Relaxed surfaces of Y2NiS (Cmcm)

Miller indices refer to the conventional cell with roughly a = 3.8 Å, b = 22.2 Å, c = 4.0 Å. A slab's termination, or an adsorbate's site, needn't be the most stable one. Unless it was free, the lattice is the bulk crystal's, which may come from another functional.

A (010) slab (2 Ni, 2 S and 4 Y atoms), relaxed in r2SCAN with the first 4 atoms held:
8
Lattice="3.8359 0 0 0 3.9372 0 0 0 23.7669" pbc="T T F"
S 1.918 2.953 6.352
Y 0 0.984 6.561
S 0 0.984 9.145
Y 1.918 2.953 9.329
Y 0 0.984 11.898
Ni 1.918 2.953 12.695
Ni 1.918 0.984 14.05
Y 0 2.953 14.854

A (010) slab (2 Ni, 2 S and 4 Y atoms), relaxed in r2SCAN with the first 4 atoms held:
8
Lattice="3.8359 0 0 0 3.9372 0 0 0 23.7669" pbc="T T F"
Y 0 2.953 6.414
Ni 1.918 0.984 7.222
Ni 1.918 2.953 8.612
Y 0 0.984 9.344
S 0 0.984 12.069
Y 1.918 2.953 12.072
Y 0 0.984 14.685
S 1.918 2.953 14.966

A (010) slab with H2O added as an adsorbate (2 H, 8 Ni, 1 O, 8 S and 16 Y atoms), relaxed in r2SCAN with the first 16 atoms held:
35
Lattice="0 7.8745 0 -7.6718 -3.9372 0 0 0 23.7669" pbc="T T F"
S -5.754 -0.984 6.352
S -1.918 -0.984 6.352
S -5.754 2.953 6.352
S -1.918 2.953 6.352
Y -3.836 0.984 6.561
Y 0 0.984 6.561
Y -3.836 4.922 6.561
Y 0 4.922 6.561
S -3.836 0.984 9.145
S 0 0.984 9.145
S -3.836 4.922 9.145
S 0 4.922 9.145
Y -5.754 -0.984 9.329
Y -1.918 -0.984 9.329
Y -5.754 2.953 9.329
Y -1.918 2.953 9.329
Y -7.666 0.983 11.896
Y -3.822 0.969 11.906
Y -0.013 0.984 11.898
Y -3.839 4.938 11.897
Ni -5.771 -0.986 12.699
Ni -1.907 -0.964 12.703
Ni -1.917 2.938 12.668
Ni -5.755 2.95 12.688
Ni -5.757 -2.947 14.042
Ni -1.914 4.927 13.996
Ni -5.757 0.971 14.051
Ni -1.912 0.977 14.147
Y -3.822 2.953 14.819
Y -3.831 -0.988 14.943
Y -0.036 2.931 14.857
Y -7.658 2.958 14.852
H -2.543 0.405 16.701
O -3.124 -0.279 17.153
H -3.737 0.224 17.705

A (010) slab with H2O added as an adsorbate (2 H, 8 Ni, 1 O, 8 S and 16 Y atoms), relaxed in r2SCAN with the first 16 atoms held:
35
Lattice="0 7.8745 0 -7.6718 -3.9372 0 0 0 23.7669" pbc="T T F"
Y -3.836 -0.984 6.414
Y -3.836 2.953 6.414
Y 0 2.953 6.414
Y 0 6.89 6.414
Ni -5.754 -2.953 7.222
Ni -5.754 0.984 7.222
Ni -1.918 0.984 7.222
Ni -1.918 4.922 7.222
Ni -5.754 -0.984 8.612
Ni -1.918 -0.984 8.612
Ni -5.754 2.953 8.612
Ni -1.918 2.953 8.612
Y -3.836 0.984 9.344
Y 0 0.984 9.344
Y -3.836 4.922 9.344
Y 0 4.922 9.344
Y -5.754 -0.98 12.094
Y -1.917 -0.985 12.087
S -7.668 0.988 12.062
S -3.835 0.988 12.063
S 0 0.988 12.058
Y -5.755 2.957 12.094
Y -1.917 2.962 12.087
S -3.839 4.926 12.075
Y -3.831 0.99 14.679
Y -0.01 0.99 14.669
Y -3.809 4.927 14.745
Y -0.018 4.928 14.678
S -5.764 -0.969 14.999
S -1.914 -0.967 14.97
S -5.764 2.95 14.999
S -1.914 2.947 14.971
O -4.199 4.938 17.224
H -4.794 -2.175 17.274
H -4.784 4.17 17.293

A (010) slab with NH3 added as an adsorbate (3 H, 1 N, 8 Ni, 8 S and 16 Y atoms), relaxed in r2SCAN with the first 16 atoms held:
36
Lattice="0 7.8745 0 -7.6718 -3.9372 0 0 0 23.7669" pbc="T T F"
S -5.754 -0.984 6.352
S -1.918 -0.984 6.352
S -5.754 2.953 6.352
S -1.918 2.953 6.352
Y -3.836 0.984 6.561
Y 0 0.984 6.561
Y -3.836 4.922 6.561
Y 0 4.922 6.561
S -3.836 0.984 9.145
S 0 0.984 9.145
S -3.836 4.922 9.145
S 0 4.922 9.145
Y -5.754 -0.984 9.329
Y -1.918 -0.984 9.329
Y -5.754 2.953 9.329
Y -1.918 2.953 9.329
Y -3.835 0.985 11.898
Y 0 0.999 11.903
Y -3.837 4.922 11.898
Y 0 4.906 11.902
Ni -5.737 -0.984 12.689
Ni -1.917 -0.983 12.686
Ni -5.755 2.954 12.686
Ni -1.935 2.953 12.689
Ni -5.755 -2.939 14.057
Ni -5.755 0.972 14.051
Ni -1.917 0.998 14.056
Ni -1.917 4.909 14.051
Y 0 6.89 14.835
Y -3.812 -0.982 14.853
Y -3.86 2.955 14.853
Y 0 2.954 14.958
N -7.671 -1.123 17.465
H -6.853 -1.643 17.771
H -0.818 2.296 17.771
H -7.67 -0.226 17.939

A (010) slab with NH3 added as an adsorbate (3 H, 1 N, 8 Ni, 8 S and 16 Y atoms), relaxed in r2SCAN with the first 16 atoms held:
36
Lattice="0 7.8745 0 -7.6718 -3.9372 0 0 0 23.7669" pbc="T T F"
Y -3.836 -0.984 6.414
Y -3.836 2.953 6.414
Y 0 2.953 6.414
Y 0 6.89 6.414
Ni -5.754 -2.953 7.222
Ni -5.754 0.984 7.222
Ni -1.918 0.984 7.222
Ni -1.918 4.922 7.222
Ni -5.754 -0.984 8.612
Ni -1.918 -0.984 8.612
Ni -5.754 2.953 8.612
Ni -1.918 2.953 8.612
Y -3.836 0.984 9.344
Y 0 0.984 9.344
Y -3.836 4.922 9.344
Y 0 4.922 9.344
Y -5.754 -0.986 12.096
Y -1.918 -0.981 12.094
S -3.838 0.985 12.061
S 0 0.985 12.075
Y -5.754 2.957 12.097
Y -1.918 2.951 12.095
S -3.833 4.922 12.061
S 0 4.922 12.064
Y -7.67 0.986 14.678
Y -3.834 0.986 14.674
Y -3.841 4.922 14.673
Y -7.671 -2.952 14.762
S -5.747 -0.974 14.989
S -5.747 2.945 14.99
S -1.925 2.965 14.987
S -1.927 6.881 14.986
N -0.056 0.964 17.307
H -0.689 0.236 17.619
H -6.818 -3.153 17.715
H -0.394 1.848 17.667

A (010) slab (2 Ni, 2 S and 4 Y atoms), relaxed in r2SCAN with the first 4 atoms held:
8
Lattice="3.8359 0 0 0 3.9372 0 0 0 23.7669" pbc="T T F"
S 0 0.984 10.395
Y 1.918 2.953 10.579
Y 0 0.984 13.173
Ni 1.918 2.953 13.904
S 1.918 2.953 7.602
Y 0 0.984 7.811
Ni 1.918 0.984 15.295
Y 0 2.953 16.103

A (010) slab (2 Ni, 2 S and 4 Y atoms), relaxed in r2SCAN:
8
Lattice="3.8359 0 0 0 3.9372 0 0 0 23.8007" pbc="T T F"
S 0 0.984 7.549
Y 1.918 2.953 8.03
Y 0 0.984 10.47
Ni 1.918 2.953 10.939
Ni 1.918 0.984 12.861
Y 0 2.953 13.331
Y 1.918 0.984 15.77
S 0 2.953 16.251
